Relaxed structures from a DFT study of an O vacancy near the interface of amorphous Al2O3 on β-Ga2O3(-201)

They can include metastable forms and reference structures, such as a clean host or a free molecule. Learned potentials proposed many of the starting structures, and made any amorphous part.

A reaction's end (Al48Ga60HO161, charge +1), relaxed in r2SCAN:
270
Lattice="10.5862 0 0 0.3246 10.5813 0 0 0 25.3893" pbc="T T T"
Al 0.515 9.862 0.084
Ga 3.687 6.683 0.238
Ga 6.018 8.701 0.171
Ga 7.911 0.189 0.421
Ga 9.674 2.504 0.393
Ga 1.639 4.285 0.389
O 3.342 4.882 0.817
O 5.451 6.993 0.837
O 6.843 1.659 1.035
O 0.916 2.731 1.06
O 0.389 5.596 1.1
O 7.623 9.156 1.066
O 4.792 9.993 1.096
O 9.643 0.431 1.17
O 6.094 4.147 1.225
O 8.367 6.269 1.223
O 3.895 1.914 1.265
O 2.615 7.715 1.299
O 10.497 8.492 1.318
O 1.879 10.45 1.308
O 8.759 3.597 1.519
Ga 4.27 3.84 2.138
Ga 6.412 5.974 2.133
Ga 2.002 1.65 2.205
Ga 8.673 8.071 2.22
Ga 3.19 9.296 2.191
Ga 1.04 7.197 2.254
Ga 4.935 0.825 2.514
Ga 7.253 2.99 2.522
Ga 9.357 5.067 2.574
Ga 10.817 10.139 2.664
O 2.732 3.233 3.168
O 4.883 5.364 3.186
O 7.095 7.444 3.207
O 3.253 0.406 3.329
O 5.508 2.54 3.32
O 9.883 6.782 3.315
O 7.599 4.736 3.411
O 4.272 8.24 3.436
O 1.474 8.868 3.419
O 0.6 1.124 3.477
O 2.057 6.065 3.453
O 9.234 9.484 3.479
O 6.443 10.32 3.474
O 8.317 1.802 3.561
O 10.506 3.979 3.598
Ga 3.747 6.561 4.014
Ga 1.644 4.392 4.098
Ga 5.961 8.611 4.055
Ga 7.776 0.154 4.166
Ga 9.991 2.312 4.162
Ga 3.159 0.551 5.197
Ga 5.364 2.68 5.209
Ga 9.741 6.922 5.189
Ga 7.534 4.815 5.269
Ga 1.364 8.984 5.269
O 4.88 0.983 5.698
O 7.068 3.104 5.739
O 9.252 5.236 5.746
O 0.846 7.308 5.763
O 3.052 9.454 5.767
O 4.207 3.877 5.936
O 3.646 6.649 5.901
O 5.845 8.763 5.92
O 7.666 0.296 5.999
O 2.032 1.757 5.969
O 9.849 2.418 6.005
O 1.483 4.52 5.956
O 6.378 6.013 5.97
O 8.582 8.095 5.969
O 10.771 10.202 5.979
Ga 0.482 1.164 7
Ga 8.091 2.055 7.027
Ga 2.664 3.284 6.989
Ga 10.277 4.169 7.008
Ga 4.833 5.414 6.967
Ga 1.885 6.263 6.99
Ga 7.033 7.53 6.991
Ga 4.077 8.386 6.981
Ga 9.216 9.623 7.002
Ga 6.236 10.516 6.99
O 9.3 0.8 8.011
O 6.527 1.477 8.001
O 0.902 2.923 8.005
O 8.712 3.599 8.015
O 3.099 5.044 7.999
O 0.335 5.685 8.017
O 5.266 7.16 7.995
O 2.513 7.806 7.983
O 7.445 9.263 8.003
O 4.697 9.931 7.987
O 1.528 0.088 8.215
O 3.713 2.213 8.2
O 5.884 4.342 8.207
O 8.074 6.446 8.22
O 10.258 8.547 8.22
Ga 3.22 0.537 8.775
Ga 5.389 2.673 8.799
Ga 7.564 4.787 8.817
Ga 9.765 6.874 8.806
Ga 1.365 8.989 8.786
Ga 9.194 0.916 9.873
Ga 0.786 3.05 9.868
Ga 2.98 5.157 9.873
Ga 5.171 7.261 9.865
Ga 7.346 9.371 9.87
O 0.307 1.359 10.412
O 2.492 3.47 10.405
O 4.675 5.589 10.437
O 6.866 7.688 10.43
O 9.04 9.811 10.421
O 5.856 0 10.606
O 3.116 0.648 10.629
O 8.033 2.12 10.627
O 10.208 4.247 10.626
O 3.999 8.45 10.612
O 1.25 9.099 10.64
O 5.29 2.78 10.656
O 7.466 4.899 10.678
O 1.821 6.346 10.656
O 9.663 6.996 10.667
Ga 1.351 0.281 11.637
Ga 6.479 1.532 11.642
Ga 4.639 9.988 11.622
Ga 3.53 2.412 11.668
Ga 8.665 3.66 11.656
Ga 5.698 4.531 11.714
Ga 0.257 5.768 11.681
Ga 7.89 6.631 11.719
Ga 2.453 7.875 11.657
Ga 10.084 8.736 11.672
O 1.986 1.808 12.643
O 10.706 10.284 12.635
O 4.734 1.167 12.71
O 6.929 3.291 12.732
O 4.129 3.955 12.667
O 6.324 6.065 12.71
O 8.53 8.172 12.67
O 2.879 9.609 12.663
O 7.516 0.448 12.832
O 9.711 2.583 12.832
O 1.299 4.678 12.842
O 9.116 5.405 12.773
O 0.687 7.527 12.777
O 5.678 8.91 12.825
O 3.461 6.844 12.937
Ga 9.216 0.902 13.34
Ga 0.822 3.003 13.386
Ga 2.966 5.15 13.448
Ga 7.363 9.35 13.402
Ga 5.157 7.27 13.46
Al 2.803 9.711 14.431
Al 4.678 1.192 14.51
Al 6.888 3.362 14.527
Al 9.142 5.466 14.596
Al 0.574 7.612 14.589
O 4.46 10.135 14.943
O 6.306 1.74 15.002
O 1.304 0.224 15.134
O 8.544 3.844 15.085
O 0.195 5.944 15.106
O 2.182 8.206 15.143
O 9.094 0.966 15.179
O 0.75 2.902 15.215
O 5.669 4.514 15.197
O 7.27 9.471 15.245
O 3.535 2.292 15.338
O 2.885 5.027 15.256
O 8.017 6.654 15.306
O 5.334 7.357 15.306
O 9.997 8.723 15.382
Al 6.435 6.053 15.911
Al 1.875 1.695 15.987
Al 7.321 0.636 16.094
Al 4.075 3.876 16.075
Al 9.654 2.693 16.201
Al 5.573 9.03 16.155
Al 10.512 10.322 16.152
Al 1.367 5.115 16.423
Al 8.472 8.258 16.404
Al 2.364 8.268 16.945
O 5.67 0.096 17.068
O 0.127 1.341 17.114
O 7.993 2.193 17.092
O 10.486 4.138 17.175
O 8.747 10.161 17.213
O 1.518 6.742 17.324
O 6.761 8.039 17.32
O 3.966 9.017 17.259
O 2.666 4.148 17.424
O 6.929 5.213 17.381
O 1.061 9.414 17.423
O 2.635 1.012 17.525
O 5.112 3.471 17.641
O 9.313 7.139 17.685
Al 4.116 0.113 17.912
Al 6.98 3.369 18.071
Al 1.116 0.376 18.237
Al 8.204 5.904 18.351
Al 0.332 7.347 18.643
Al 3.845 4.088 18.697
Al 7.813 0.536 18.768
Al 10.215 4.06 18.898
O 8.464 4.216 18.974
Al 6.64 8.236 19.088
O 6.634 1.891 19.174
O 10.712 5.692 19.541
O 2.138 7.842 19.608
O 4.381 0.409 19.671
O 4.231 5.518 19.657
O 7.476 6.762 19.721
O 4.95 8.31 19.713
O 7.565 9.604 19.661
O 0.474 2.83 19.845
O 1.196 0.111 19.907
O 9.158 0.654 19.872
O 10.322 8.518 19.867
O 3.532 2.918 19.987
Al 3.649 7.13 20.098
Al 5.233 2.026 20.277
Al 10.589 1.226 20.816
Al 1.972 3.049 20.773
Al 1.263 9.022 20.791
Al 9.071 9.526 20.763
Al 4.423 9.674 20.794
O 5.859 3.675 21.017
Al 5.064 5.261 21.346
Al 0.326 5.759 21.287
Al 7.998 6.439 21.389
O 1.681 4.614 21.646
O 9.238 5.165 21.825
O 4.127 6.828 21.791
O 2.916 9.373 21.757
O 10.636 10.136 21.829
O 1.645 1.771 21.885
O 8.642 7.997 21.891
O 5.404 1.428 21.985
O 0.898 7.267 21.978
O 6.442 6.182 22.134
O 5.539 9.285 22.108
O 9.551 2.136 22.31
O 8.164 10.487 22.289
Al 6.18 0.029 22.741
Al 5.592 3.072 22.762
O 4.3 4.385 22.763
Al 5.496 7.603 22.841
Al 9.373 0.47 23.042
Al 8.932 3.691 22.97
Al 2.651 4.718 23.156
Al 3.113 9.335 23.544
Al 1.92 1.667 23.584
O 7.225 3.474 23.609
Al 8.607 8.332 23.628
Al 0.963 7.324 23.709
O 6.918 7.992 24.01
O 3.152 0.449 24.066
O 2.068 3.348 24.125
O 0.469 0.756 24.169
O 2.136 6.058 24.214
O 9.845 7.143 24.248
O 4.265 8.089 24.195
O 1.547 8.874 24.276
O 5.103 2.465 24.419
O 9.727 4.353 24.41
O 9.392 9.803 24.388
H 10.404 1.497 24.531
O 6.304 10.57 24.512
Al 4.509 0.931 25.179
Al 6.523 3.061 25.254
Al 9.557 5.807 25.359

A reaction's end (Al48Ga60HO161, charge +1), relaxed in r2SCAN:
270
Lattice="10.5862 0 0 0.3246 10.5813 0 0 0 25.3893" pbc="T T T"
Ga 6.005 8.768 0.102
Al 0.628 9.883 0.068
Ga 8.487 10.565 0.119
Ga 3.685 6.709 0.201
Ga 9.884 2.25 0.431
Ga 1.704 4.247 0.441
H 7.2 1.35 0.641
O 5.439 7.06 0.805
O 3.372 4.899 0.851
O 7.686 9.116 0.964
O 0.989 2.684 1.097
O 0.399 5.504 1.074
O 4.779 10.011 1.146
O 9.741 0.425 1.168
O 6.472 1.851 1.15
O 6.072 4.292 1.221
O 8.402 6.161 1.172
O 3.822 1.934 1.278
O 2.624 7.705 1.305
O 10.537 8.486 1.313
O 1.932 10.427 1.328
O 8.776 3.41 1.427
Ga 6.396 6.032 2.082
Ga 4.265 3.897 2.223
Ga 8.713 8.056 2.166
Ga 3.24 9.282 2.188
Ga 2.067 1.63 2.261
Ga 1.053 7.193 2.261
Ga 4.949 0.858 2.49
Ga 7.26 3.023 2.549
Ga 9.374 5.003 2.503
Ga 10.87 10.112 2.674
O 2.735 3.256 3.214
O 4.912 5.415 3.222
O 7.123 7.457 3.154
O 5.484 2.603 3.344
O 9.896 6.751 3.273
O 3.281 0.424 3.36
O 7.652 4.713 3.387
O 1.5 8.847 3.438
O 9.256 9.476 3.444
O 0.617 1.11 3.49
O 8.315 1.792 3.547
O 2.064 6.061 3.457
O 4.289 8.246 3.451
O 6.46 10.334 3.451
O 10.505 3.954 3.572
Ga 3.745 6.581 4.036
Ga 5.988 8.621 4.032
Ga 7.796 0.136 4.146
Ga 1.624 4.402 4.118
Ga 9.992 2.291 4.16
Ga 3.179 0.555 5.218
Ga 5.367 2.691 5.23
Ga 9.753 6.919 5.151
Ga 7.556 4.813 5.252
Ga 1.379 8.98 5.284
O 4.901 0.987 5.708
O 7.082 3.106 5.731
O 9.27 5.239 5.734
O 0.85 7.302 5.76
O 3.066 9.456 5.779
O 3.648 6.654 5.915
O 8.599 8.092 5.946
O 5.865 8.761 5.904
O 7.685 0.291 5.984
O 2.044 1.76 5.981
O 9.858 2.418 5.999
O 4.208 3.885 5.953
O 1.477 4.523 5.968
O 6.394 6.006 5.957
O 10.785 10.203 5.978
Ga 0.491 1.167 7.005
Ga 8.103 2.056 7.02
Ga 2.668 3.289 7.004
Ga 10.282 4.176 7.011
Ga 4.845 5.418 6.971
Ga 1.886 6.268 7.004
Ga 7.049 7.527 6.972
Ga 4.089 8.386 6.986
Ga 9.227 9.621 6.991
Ga 6.256 10.513 6.983
O 9.31 0.802 8.007
O 6.542 1.478 7.996
O 0.905 2.926 8.009
O 8.719 3.603 8.009
O 3.101 5.048 8.006
O 0.339 5.688 8.027
O 5.278 7.159 7.989
O 2.519 7.811 7.989
O 7.459 9.261 7.993
O 4.714 9.929 7.985
O 1.539 0.09 8.217
O 3.725 2.212 8.205
O 5.893 4.342 8.206
O 8.081 6.449 8.211
O 10.266 8.55 8.215
Ga 3.233 0.534 8.777
Ga 5.402 2.671 8.799
Ga 7.572 4.79 8.814
Ga 9.768 6.881 8.805
Ga 1.37 8.994 8.791
Ga 9.197 0.92 9.87
Ga 0.788 3.053 9.873
Ga 2.983 5.162 9.88
Ga 5.175 7.266 9.862
Ga 7.35 9.376 9.862
O 0.31 1.362 10.411
O 2.495 3.472 10.406
O 4.68 5.594 10.435
O 6.87 7.693 10.424
O 9.044 9.815 10.416
O 5.859 0.005 10.599
O 3.119 0.65 10.63
O 8.036 2.126 10.623
O 10.211 4.251 10.628
O 4.002 8.454 10.611
O 1.252 9.104 10.642
O 5.295 2.784 10.655
O 7.471 4.905 10.675
O 1.824 6.352 10.659
O 9.665 7.002 10.665
Ga 1.353 0.286 11.64
Ga 6.483 1.536 11.64
Ga 4.642 9.993 11.621
Ga 3.532 2.417 11.668
Ga 8.667 3.665 11.657
Ga 5.701 4.535 11.714
Ga 0.26 5.773 11.684
Ga 7.893 6.637 11.716
Ga 2.455 7.881 11.66
Ga 10.085 8.742 11.672
O 1.987 1.814 12.644
O 10.707 10.289 12.636
O 4.735 1.172 12.705
O 6.931 3.297 12.731
O 4.13 3.962 12.666
O 6.328 6.07 12.707
O 8.531 8.177 12.669
O 2.878 9.613 12.665
O 7.519 0.452 12.828
O 9.714 2.586 12.83
O 1.302 4.684 12.846
O 9.118 5.413 12.769
O 0.686 7.533 12.779
O 5.683 8.916 12.822
O 3.463 6.848 12.939
Ga 9.217 0.906 13.343
Ga 0.822 3.009 13.389
Ga 7.366 9.356 13.404
Ga 2.969 5.155 13.456
Ga 5.159 7.276 13.455
Al 2.799 9.719 14.435
Al 4.675 1.197 14.506
Al 6.888 3.366 14.528
Al 9.141 5.476 14.591
Al 0.569 7.621 14.591
O 4.458 10.141 14.937
O 6.302 1.743 14.994
O 1.301 0.238 15.135
O 8.546 3.854 15.072
O 0.192 5.952 15.108
O 2.173 8.216 15.148
O 9.092 0.968 15.181
O 0.747 2.92 15.22
O 5.663 4.513 15.197
O 7.272 9.476 15.245
O 3.532 2.298 15.334
O 2.885 5.038 15.264
O 8.016 6.659 15.306
O 5.334 7.361 15.3
O 9.994 8.733 15.39
Al 6.432 6.055 15.905
Al 1.87 1.71 15.989
Al 7.317 0.65 16.1
Al 4.07 3.879 16.08
Al 5.572 9.034 16.148
Al 9.644 2.71 16.203
Al 10.512 10.334 16.155
Al 1.357 5.119 16.427
Al 8.468 8.264 16.405
Al 2.352 8.275 16.95
O 5.665 0.1 17.058
O 0.118 1.356 17.117
O 7.981 2.224 17.063
O 10.469 4.155 17.185
O 3.958 9.025 17.245
O 8.733 10.174 17.227
O 1.509 6.746 17.334
O 6.758 8.041 17.316
O 2.644 4.129 17.419
O 6.926 5.207 17.369
O 1.059 9.432 17.427
O 2.63 1.024 17.523
O 5.095 3.466 17.654
O 9.307 7.149 17.693
Al 4.107 0.116 17.892
Al 6.971 3.365 18.069
Al 1.11 0.397 18.242
Al 8.202 5.899 18.336
Al 3.808 4.057 18.707
Al 0.326 7.355 18.662
Al 7.795 0.495 18.794
Al 10.199 4.066 18.911
O 8.448 4.216 18.983
Al 6.631 8.217 19.084
O 6.634 1.872 19.16
O 4.382 0.4 19.648
O 10.681 5.703 19.566
O 2.127 7.855 19.605
O 4.192 5.497 19.652
O 7.454 6.736 19.706
O 4.931 8.286 19.671
O 7.554 9.575 19.689
O 1.184 0.146 19.914
O 9.125 0.63 19.905
O 0.442 2.836 19.863
O 10.328 8.54 19.878
O 3.493 2.891 20.006
Al 3.63 7.118 20.085
Al 5.227 2.002 20.26
Al 10.543 1.229 20.843
Al 1.935 3.033 20.807
Al 1.27 9.056 20.789
Al 9.069 9.509 20.803
Al 4.44 9.652 20.757
O 5.834 3.655 20.994
Al 5.042 5.249 21.328
Al 0.307 5.765 21.314
Al 7.98 6.389 21.363
O 1.66 4.617 21.663
O 2.94 9.393 21.73
O 4.123 6.823 21.773
O 1.534 1.795 21.944
O 9.219 5.127 21.861
O 8.678 7.919 21.863
O 10.663 10.156 21.856
O 5.432 1.398 21.966
O 0.907 7.269 21.993
O 5.582 9.245 22.03
O 6.429 6.152 22.117
O 9.44 2.098 22.294
O 8.186 10.398 22.389
Al 5.55 3.045 22.732
O 4.281 4.376 22.741
Al 6.498 10.565 22.743
Al 5.504 7.598 22.813
Al 8.862 3.638 22.94
Al 9.411 0.454 23.12
Al 2.646 4.735 23.159
Al 3.132 9.381 23.514
O 7.152 3.516 23.622
Al 8.659 8.186 23.604
Al 1.705 1.716 23.667
Al 0.989 7.326 23.724
O 6.945 7.977 23.97
O 2.977 0.505 24.1
O 2.036 3.398 24.151
O 2.207 6.101 24.217
O 9.875 6.93 24.205
O 4.278 8.123 24.156
O 0.215 0.994 24.347
O 1.592 8.889 24.26
O 9.619 9.55 24.322
O 5.02 2.483 24.392
O 6.013 10.492 24.442
O 9.706 4.038 24.459
Al 4.378 0.96 25.161
Al 6.351 3.227 25.237
Al 9.575 5.597 25.318

A reaction's end (Al48Ga60HO161, charge +1), relaxed in r2SCAN:
270
Lattice="10.5862 0 0 0.3246 10.5813 0 0 0 25.3893" pbc="T T T"
Ga 7.752 0.384 0.132
Ga 6.014 8.733 0.133
Ga 3.674 6.701 0.211
Ga 9.795 2.362 0.253
Ga 1.677 4.253 0.44
O 3.35 4.902 0.847
O 5.437 7.02 0.809
O 7.638 9.277 0.964
O 0.908 2.706 1.073
O 0.378 5.541 1.071
O 4.745 9.999 1.094
O 6.583 1.614 1.197
O 3.806 1.935 1.248
O 6.092 4.163 1.21
O 8.369 6.21 1.154
O 2.592 7.726 1.284
O 10.501 8.565 1.308
O 1.795 10.435 1.305
O 9.449 0.67 1.388
O 8.734 3.474 1.397
H 8.977 1.109 2.15
Ga 6.417 5.987 2.067
Ga 8.658 8.148 2.117
Ga 2.035 1.656 2.218
Ga 4.274 3.86 2.165
Ga 3.216 9.298 2.18
Ga 1.03 7.194 2.257
Ga 5.014 0.858 2.427
Ga 7.219 3.004 2.51
Ga 9.354 5.021 2.495
Ga 0.309 10.091 2.656
O 7.114 7.475 3.117
O 2.718 3.255 3.174
O 4.913 5.388 3.182
O 9.888 6.771 3.248
O 3.281 0.414 3.297
O 5.475 2.586 3.343
O 7.634 4.713 3.375
O 2.062 6.062 3.439
O 4.28 8.234 3.425
O 1.507 8.836 3.433
O 9.26 9.491 3.444
O 0.622 1.105 3.487
O 8.354 1.761 3.498
O 6.444 10.325 3.483
O 10.493 3.963 3.563
Ga 3.753 6.561 4.005
Ga 5.971 8.608 4.026
Ga 1.623 4.404 4.096
Ga 7.779 0.118 4.173
Ga 10.02 2.3 4.177
Ga 9.741 6.927 5.127
Ga 3.172 0.555 5.163
Ga 5.363 2.682 5.221
Ga 7.55 4.807 5.241
Ga 1.378 8.977 5.286
O 4.884 0.983 5.704
O 7.091 3.088 5.702
O 9.264 5.243 5.719
O 0.84 7.299 5.746
O 3.067 9.461 5.757
O 4.208 3.88 5.944
O 6.391 6.002 5.948
O 3.647 6.648 5.892
O 8.592 8.098 5.938
O 5.857 8.752 5.9
O 7.679 0.298 5.994
O 2.042 1.753 5.962
O 9.853 2.417 6.001
O 1.475 4.518 5.951
O 10.78 10.201 5.977
Ga 0.494 1.163 7.003
Ga 8.096 2.058 7.027
Ga 2.666 3.282 6.989
Ga 10.278 4.181 7.003
Ga 4.839 5.418 6.961
Ga 1.883 6.265 6.985
Ga 7.045 7.525 6.967
Ga 4.087 8.386 6.968
Ga 9.225 9.618 6.998
Ga 6.241 10.514 6.983
O 9.307 0.804 8.008
O 6.53 1.481 7.991
O 0.903 2.924 7.999
O 8.713 3.609 8
O 3.096 5.048 7.995
O 0.338 5.688 8.017
O 5.272 7.156 7.982
O 2.513 7.813 7.966
O 7.454 9.262 7.99
O 4.708 9.922 7.985
O 1.537 0.085 8.213
O 3.717 2.212 8.2
O 5.891 4.34 8.195
O 8.08 6.449 8.206
O 10.266 8.547 8.214
Ga 3.231 0.532 8.774
Ga 5.392 2.674 8.799
Ga 7.566 4.793 8.813
Ga 9.767 6.878 8.804
Ga 1.371 8.989 8.79
Ga 9.196 0.919 9.873
Ga 0.787 3.053 9.866
Ga 2.979 5.162 9.872
Ga 5.171 7.266 9.857
Ga 7.347 9.375 9.862
O 0.311 1.361 10.407
O 2.494 3.473 10.401
O 4.678 5.592 10.428
O 6.867 7.692 10.419
O 9.042 9.813 10.413
O 5.857 0.005 10.601
O 3.118 0.65 10.628
O 8.033 2.126 10.622
O 10.21 4.25 10.624
O 4 8.453 10.611
O 1.252 9.102 10.641
O 5.292 2.785 10.655
O 7.468 4.905 10.673
O 1.822 6.352 10.657
O 9.664 7.002 10.664
Ga 1.352 0.286 11.639
Ga 6.481 1.536 11.643
Ga 4.641 9.992 11.623
Ga 3.53 2.418 11.668
Ga 8.665 3.665 11.657
Ga 5.697 4.536 11.715
Ga 0.258 5.772 11.684
Ga 7.889 6.638 11.716
Ga 2.454 7.88 11.663
Ga 10.083 8.742 11.674
O 1.985 1.815 12.642
O 10.705 10.291 12.633
O 4.733 1.173 12.708
O 6.928 3.298 12.732
O 4.127 3.963 12.666
O 6.324 6.072 12.706
O 8.528 8.179 12.669
O 2.877 9.614 12.667
O 7.519 0.451 12.83
O 9.713 2.584 12.829
O 1.3 4.684 12.846
O 9.117 5.415 12.768
O 0.685 7.535 12.782
O 5.682 8.915 12.825
O 3.462 6.848 12.943
Ga 9.216 0.906 13.348
Ga 0.82 3.008 13.391
Ga 7.364 9.357 13.412
Ga 2.966 5.155 13.46
Ga 5.159 7.276 13.463
Al 2.798 9.721 14.439
Al 4.674 1.199 14.511
Al 6.888 3.367 14.532
Al 9.14 5.479 14.592
Al 0.569 7.625 14.598
O 4.458 10.141 14.941
O 6.302 1.744 14.996
O 1.302 0.238 15.142
O 8.547 3.858 15.07
O 0.192 5.955 15.11
O 9.092 0.968 15.187
O 0.745 2.915 15.221
O 5.666 4.515 15.208
O 2.173 8.219 15.155
O 3.532 2.298 15.345
O 2.883 5.036 15.269
O 8.017 6.662 15.313
O 5.337 7.362 15.309
O 7.272 9.478 15.254
O 9.994 8.736 15.399
Al 6.435 6.057 15.917
Al 1.868 1.71 15.999
Al 7.314 0.657 16.112
Al 4.07 3.881 16.091
Al 9.642 2.712 16.205
Al 5.571 9.038 16.159
Al 10.513 10.337 16.164
Al 1.358 5.125 16.434
Al 8.468 8.266 16.415
Al 2.352 8.283 16.96
O 5.661 0.107 17.064
O 0.116 1.359 17.125
O 7.978 2.235 17.061
O 10.474 4.152 17.186
O 8.73 10.181 17.241
O 1.508 6.752 17.337
O 6.759 8.048 17.328
O 3.959 9.03 17.257
O 2.648 4.138 17.43
O 6.93 5.216 17.386
O 1.057 9.438 17.439
O 2.624 1.027 17.538
O 5.097 3.474 17.666
O 9.31 7.152 17.703
Al 4.106 0.123 17.905
Al 6.974 3.37 18.077
Al 1.102 0.403 18.261
Al 8.211 5.899 18.355
Al 3.809 4.066 18.721
Al 0.329 7.36 18.671
Al 7.796 0.493 18.816
Al 10.209 4.054 18.913
O 8.457 4.212 18.988
Al 6.638 8.218 19.098
O 6.637 1.877 19.17
O 10.696 5.694 19.557
O 2.127 7.859 19.607
O 4.385 0.405 19.662
O 4.19 5.503 19.671
O 7.473 6.746 19.725
O 4.94 8.288 19.696
O 7.55 9.579 19.712
O 1.173 0.144 19.933
O 9.124 0.634 19.927
O 0.446 2.828 19.879
O 10.322 8.54 19.895
O 3.498 2.893 20.016
Al 3.628 7.124 20.104
Al 5.232 2.019 20.276
Al 1.941 3.01 20.823
Al 1.262 9.056 20.801
Al 9.072 9.519 20.834
Al 4.438 9.658 20.767
Al 10.537 1.22 20.884
O 5.842 3.668 21.008
Al 5.046 5.254 21.346
Al 0.321 5.743 21.302
Al 7.992 6.418 21.391
O 1.665 4.595 21.676
O 2.934 9.382 21.728
O 4.125 6.827 21.792
O 9.229 5.139 21.853
O 8.675 7.949 21.903
O 10.65 10.161 21.896
O 5.433 1.419 21.979
O 1.548 1.775 21.969
O 0.911 7.248 21.973
O 6.435 6.167 22.128
O 5.551 9.268 22.078
O 9.475 2.105 22.318
O 8.185 10.404 22.392
Al 6.18 0.007 22.732
Al 5.58 3.068 22.767
O 4.291 4.373 22.763
Al 5.509 7.598 22.834
Al 8.868 3.652 22.918
Al 9.377 0.475 23.193
Al 2.65 4.705 23.173
Al 3.141 9.358 23.505
O 7.187 3.527 23.607
Al 8.653 8.274 23.646
Al 1.723 1.68 23.693
Al 0.984 7.297 23.697
O 6.94 7.982 23.997
O 3.023 0.476 24.093
O 2.049 3.366 24.167
O 2.189 6.076 24.216
O 9.871 6.984 24.218
O 4.282 8.117 24.175
O 1.592 8.858 24.225
O 0.245 0.946 24.412
O 5.105 2.451 24.42
O 9.73 4.095 24.431
O 9.566 9.632 24.4
O 6.15 10.535 24.478
Al 4.409 0.958 25.159
Al 6.534 3.022 25.27
Al 9.553 5.646 25.313
Al 0.577 9.812 25.369
